Crystal record: Cs3RbRhO4 (Cm)

This crystal was derived from Cs4RhO4 (C2/m; itself a constructed crystal) by replacing 25% of the Cs by Rb in an ordered pattern.

VASP relaxed the cell in HSE06, with PBE PAW potentials (O, Rb_sv, Rh_pv, Cs_sv), a 520 eV cutoff, Gaussian smearing of 0.02 eV, 25% exact exchange screened at 0.2 1/Å, and energies, forces and stresses corrected to twice the k-points along each axis by r2SCAN's change. A copy was also relaxed with r2SCAN (VASP).

Computing times, on virtual CPUs of a shared Intel Xeon server
Method | k-points | One run
HSE06 (VASP) | 2×2×2 | 6.8 min on 8 CPUs
r2SCAN (VASP) | 5×5×4 | 3.6 min on 6 CPUs
M06-SX (VASP) | 3×3×2 | 5.5 min on 16 CPUs
One run is the wall time to compute the 9-atom cell from scratch, at fixed geometry with those k-points, plus any analysis of its bands, orbitals and charges, which differs between methods. Semilocal runs correct the energies, forces and stresses of HSE06 (VASP) for a coarse k-mesh, and a single run's time leaves them out.

The HSE06 k-mesh is coarse, which can put its gap about 0.1 eV off. The spins were started parallel, and another order may lie lower.

{"space_group": "Cm (No. 8)", "abc_angstrom": [10.418, 6.68, 6.734], "angles": [90, 110.96, 90], "sites": [["O", "4b", 0.3941, 0.2996, 0.8126], ["O", "4b", 0.1116, 0.2017, 0.1806], ["Rh", "2a", 0.0022, 0, 0.9977], ["Rb", "2a", 0.8003, 0, 0.4268], ["Cs", "2a", 0.1836, 0, 0.5816], ["Cs", "2a", 0.6157, 0, 0.8513], ["Cs", "2a", 0.3866, 0, 0.1562]]}

At 0 K, the machine-learned potential MACE-MPA-0 finds no imaginary vibration in a supercell of 72 atoms.

Property | Method and value
Band gap (eV) | HSE06 gives 2.43, r2SCAN gives 1.03
Formation energy (eV/atom) | HSE06 gives −1.131, r2SCAN gives −1.311
Spin moment per atom (μB) | HSE06 gives 0.33, r2SCAN gives 0.33
Volume per atom (Å³) | HSE06 gives 24.31, r2SCAN gives 23.78

In HSE06 the valence edge is mainly O p and Rh d; the conduction edge is mainly Rh d and O p. PBEsol in the program VASP disagrees on the band gap, giving 0.32 eV. PBEsol+DMFT in the program w2dynamics has no result, as its Monte Carlo chains stayed in different states.